Relaxed structures: R-3m NaHoS2(10-14) on Fd-3m Co3O4(100)

2 cells of NaHoS2(10-14) on 2 of Co3O4(100), with [1-210] along [001]; the film is strained by +2.0% and +0.7% in the plane and −0.4% along its normal. The learned potential PET-MAD placed the film on the substrate, for up to three pairs of terminations. DFT then relaxed up to 6 Å on each side of the interface, with the rest of the substrate held and the rest of the film rigid, and the same atoms of each slab alone.

The interface (66 Co, 14 Ho, 14 Na, 88 O and 28 S atoms), relaxed in r2SCAN+rVV10:
210
Lattice="5.6737 5.6737 0 -5.6737 5.6737 0 0 0 56" pbc="T T F"
O -1.564 5.674 7.506
O 4.109 5.674 7.506
Co -2.837 7.092 7.609
Co 2.837 7.092 7.609
O 1.564 2.837 7.712
O 1.564 8.511 7.712
Co 0 0 8.612
Co 0 5.674 8.612
O -2.837 4.109 9.512
O 2.837 4.109 9.512
O -2.837 7.238 9.512
O 2.837 7.238 9.512
Co -1.418 2.837 9.615
Co 1.418 2.837 9.615
Co -1.418 8.511 9.615
Co 1.418 8.511 9.615
O 0 1.564 9.718
O 0 4.109 9.718
O 0 7.238 9.718
O 0 9.783 9.718
Co -2.837 5.674 10.618
Co 2.837 5.674 10.618
O -1.272 2.837 11.518
O 1.272 2.837 11.518
O -1.272 8.511 11.518
O 1.272 8.511 11.518
Co 0 1.418 11.621
Co 0 4.255 11.621
Co 0 7.092 11.621
Co 0 9.929 11.621
O -4.401 5.674 11.724
O -1.272 5.674 11.724
O 1.272 5.674 11.724
O 4.401 5.674 11.724
Co -2.837 2.837 12.624
Co 2.837 2.837 12.624
O 0 1.272 13.524
O 0 4.401 13.524
O 0 6.946 13.524
O 0 10.075 13.524
Co -4.255 5.674 13.627
Co -1.418 5.674 13.627
Co 1.418 5.674 13.627
Co 4.255 5.674 13.627
O -2.837 4.401 13.73
O 2.837 4.401 13.73
O -2.837 6.946 13.73
O 2.837 6.946 13.73
Co 0 2.837 14.63
Co 0 8.511 14.63
O -4.109 5.674 15.53
O -1.564 5.674 15.53
O 1.564 5.674 15.53
O 4.109 5.674 15.53
Co -2.837 4.255 15.633
Co 2.837 4.255 15.633
Co -2.837 7.092 15.633
Co 2.837 7.092 15.633
O -1.564 2.837 15.736
O 1.564 2.837 15.736
O -1.564 8.511 15.736
O 1.564 8.511 15.736
Co 0 0 16.636
Co 0 5.674 16.636
O -2.837 4.109 17.535
O 2.837 4.109 17.535
O -2.837 7.238 17.535
O 2.837 7.238 17.535
Co -1.418 2.837 17.639
Co 1.418 2.837 17.639
Co -1.418 8.511 17.639
Co 1.418 8.511 17.639
O 0 1.564 17.742
O 0 4.109 17.742
O 0 7.238 17.742
O 0 9.783 17.742
Co -2.837 5.674 18.642
Co 2.837 5.674 18.642
O -1.272 2.837 19.541
O 1.272 2.837 19.541
O -1.272 8.511 19.541
O 1.272 8.511 19.541
Co 0 1.418 19.645
Co 0 4.255 19.645
Co 0 7.092 19.645
Co 0 9.929 19.645
O -4.401 5.674 19.748
O -1.272 5.674 19.748
O 1.272 5.674 19.748
O 4.401 5.674 19.748
Co -2.837 2.837 20.648
Co 2.837 2.837 20.648
O 0 1.272 21.547
O 0 4.401 21.547
O 0 6.946 21.547
O 0 10.075 21.547
Co -4.255 5.674 21.651
Co -1.418 5.674 21.651
Co 1.418 5.674 21.651
Co 4.255 5.674 21.651
O -2.837 4.401 21.754
O 2.837 4.401 21.754
O -2.837 6.946 21.754
O 2.837 6.946 21.754
Co 0 2.837 22.654
Co 0 8.511 22.654
O -4.109 5.674 23.553
O -1.564 5.674 23.553
O 1.564 5.674 23.553
O 4.109 5.674 23.553
Co -2.837 4.255 23.657
Co 2.837 4.255 23.657
Co -2.837 7.092 23.657
Co 2.837 7.092 23.657
O -1.564 2.837 23.76
O 1.564 2.837 23.76
O -1.564 8.511 23.76
O 1.564 8.511 23.76
Co 0 5.66 24.661
Co 0 11.336 24.665
O -2.833 4.111 25.559
O 2.84 4.101 25.553
O -2.837 7.233 25.557
O 2.84 7.235 25.551
O 0.002 1.592 25.715
Co -1.422 2.835 25.663
Co 1.42 2.839 25.658
O -0.006 4.082 25.743
O 0.008 7.263 25.716
Co -1.419 8.504 25.662
Co 1.431 8.508 25.66
O 0.008 9.754 25.743
Co -2.787 5.682 26.678
Co 2.899 5.668 26.679
Co 0.005 1.37 27.614
O -1.288 2.824 27.619
O 1.28 2.842 27.559
O -1.191 5.663 27.591
O 4.486 5.65 27.597
Co 0.017 7.041 27.61
O -1.266 8.495 27.587
O 1.311 8.497 27.581
Co 0.007 9.906 27.641
Co -0.006 4.254 27.667
O 1.261 5.65 27.655
O -4.41 5.652 27.684
Co -2.831 8.477 28.735
Co 2.874 8.351 28.787
O 0.197 4.394 29.465
Co -4.578 5.868 29.538
Co 1.083 5.902 29.533
O 2.605 6.763 29.531
O 0.121 10.021 29.477
O -3.061 6.84 29.565
S -2.551 3.631 31.017
Ho -2.267 6.304 31.448
Ho 0.416 9.18 31.403
S 3.354 3.429 31.498
Na 0.408 3.454 31.472
Na 3.407 6.327 31.56
S 0.429 6.453 31.571
S 0.568 0.619 31.659
Na -2.317 3.414 34.243
Ho 3.367 3.428 34.247
S -2.378 6.354 34.203
S 0.433 9.205 34.184
Ho 0.57 0.572 34.326
Na 0.557 6.27 34.344
S 0.623 3.326 34.361
S 3.487 6.176 34.369
S 0.494 0.627 37.003
S 3.331 3.464 37.003
S -2.147 3.303 37.141
Ho 0.591 3.382 37.072
S 0.69 6.14 37.141
Na -2.246 6.22 37.072
Ho 3.428 6.219 37.072
Na 0.591 9.056 37.072
S 0.531 3.427 39.792
S 3.368 6.263 39.792
Ho -2.209 3.344 39.861
S -2.11 6.103 39.93
Na -5.045 6.182 39.861
Ho 0.628 6.181 39.861
S 0.727 8.94 39.93
Na -2.208 9.019 39.861
Na 0.666 3.308 42.649
S -2.269 3.389 42.581
Ho -2.171 6.144 42.65
Na 3.503 6.145 42.649
S 0.568 6.226 42.581
Ho 0.665 8.981 42.65
S -4.909 6.066 42.719
S -2.072 8.903 42.719
S -2.217 6.197 45.392
S 0.62 9.034 45.392
S 0.783 3.196 45.47
Na -2.149 3.29 45.482
S 3.62 6.033 45.47
Ho -4.955 6.096 45.478
Na 0.688 6.127 45.482
Ho -2.118 8.933 45.478
Ho 0.651 3.326 48.102
Ho 3.488 6.163 48.102
S -5.082 6.224 48.2
S -2.245 9.061 48.2
Na -2.087 6.065 48.272
Na 0.75 8.902 48.272
S -2.011 3.151 48.379
S 0.826 5.987 48.379

The strained slab of R-3m NaHoS2(10-14) alone (14 Ho, 14 Na and 28 S atoms), relaxed in r2SCAN+rVV10:
56
Lattice="5.6737 5.6737 0 -5.6737 5.6737 0 0 0 30.24" pbc="T T F"
S -2.017 3.332 6.636
S 0.82 6.169 6.636
Na 0.906 3.248 6.724
Na 3.745 6.085 6.723
S -4.598 5.913 6.811
S -1.761 8.75 6.811
Ho -1.835 5.986 6.919
Ho 1.002 8.823 6.919
Na -1.852 3.17 9.509
Ho -4.724 6.038 9.522
Na 0.985 6.007 9.509
S -1.96 6.111 9.523
Ho -1.887 8.875 9.522
S 0.877 8.948 9.523
S 1.062 3.09 9.607
S 3.899 5.927 9.607
Ho 1.006 3.149 12.333
Na -1.83 5.987 12.332
Ho 3.843 5.986 12.333
S -4.764 6.068 12.263
Na 1.007 8.824 12.332
S -1.928 8.905 12.263
S -1.731 3.071 12.401
S 1.105 5.908 12.401
Ho -1.793 3.112 15.121
S 0.947 3.194 15.052
Na -4.63 5.95 15.121
Ho 1.044 5.949 15.121
S 3.783 6.031 15.052
Na -1.793 8.787 15.121
S -1.694 5.87 15.19
S 1.143 8.707 15.19
S -1.853 3.157 17.84
S 0.984 5.993 17.84
Na 1.081 3.075 17.91
Ho -1.756 5.911 17.91
Na 3.918 5.912 17.91
Ho 1.081 8.748 17.91
S -4.494 5.833 17.979
S -1.657 8.67 17.979
S 1.199 2.963 20.73
Na -1.734 3.058 20.742
S 4.036 5.8 20.73
Ho -4.54 5.863 20.738
Na 1.103 5.895 20.742
S -1.801 5.965 20.652
Ho -1.703 8.7 20.738
S 1.036 8.801 20.652
Ho 1.066 3.093 23.362
Ho 3.903 5.93 23.362
Na -1.671 5.833 23.532
S -4.667 5.992 23.46
Na 1.166 8.669 23.532
S -1.83 8.829 23.46
S -1.595 2.918 23.639
S 1.242 5.755 23.639
